Relaxed structures from a DFT study of the recoil ejection of Cl from the surface of initially bare TiN(100), then modified (added Cl: 5.6 per nm²)

They can include metastable forms, forms that only their symmetry keeps from distorting, and reference structures, such as a clean host or a free molecule. Many lattices were held, and may come from another functional. Learned potentials proposed many of the starting structures, and made any amorphous part.

A slab (4 Cl, 32 N and 32 Ti atoms), relaxed in r2SCAN with the first 32 atoms held:
68
Lattice="8.4487 0 0 0 8.4487 0 0 0 22.8" pbc="T T F"
N 0 0 2
Ti 2.112 0 2
N 4.224 0 2
Ti 6.337 0 2
Ti 0 2.112 2
N 2.112 2.112 2
Ti 4.224 2.112 2
N 6.337 2.112 2
N 0 4.224 2
Ti 2.112 4.224 2
N 4.224 4.224 2
Ti 6.337 4.224 2
Ti 0 6.337 2
N 2.112 6.337 2
Ti 4.224 6.337 2
N 6.337 6.337 2
Ti 0 0 4.112
N 2.112 0 4.112
Ti 4.224 0 4.112
N 6.337 0 4.112
N 0 2.112 4.112
Ti 2.112 2.112 4.112
N 4.224 2.112 4.112
Ti 6.337 2.112 4.112
Ti 0 4.224 4.112
N 2.112 4.224 4.112
Ti 4.224 4.224 4.112
N 6.337 4.224 4.112
N 0 6.337 4.112
Ti 2.112 6.337 4.112
N 4.224 6.337 4.112
Ti 6.337 6.337 4.112
N 0 0 6.292
Ti 2.112 0 6.298
N 4.224 0 6.292
Ti 6.337 0 6.298
Ti 0 2.112 6.298
N 2.112 2.112 6.259
Ti 4.224 2.112 6.298
N 6.337 2.112 6.259
N 0 4.224 6.292
Ti 2.112 4.224 6.298
N 4.224 4.224 6.292
Ti 6.337 4.224 6.298
Ti 0 6.337 6.298
N 2.112 6.337 6.259
Ti 4.224 6.337 6.298
N 6.337 6.337 6.259
Ti 2.112 2.112 8.307
Ti 6.337 2.113 8.307
Ti 2.113 6.337 8.307
Ti 6.336 6.336 8.307
N 2.112 0 8.374
N 6.337 0 8.375
N 0 2.112 8.374
N 4.224 2.112 8.375
N 2.112 4.224 8.375
N 6.337 4.224 8.374
N 0 6.337 8.375
N 4.224 6.337 8.374
Ti 0 0 8.604
Ti 4.225 0.001 8.604
Ti 0.001 4.225 8.604
Ti 4.224 4.224 8.604
Cl 4.225 4.225 10.85
Cl 0 0 10.85
Cl 4.224 0 10.85
Cl 0 4.224 10.85
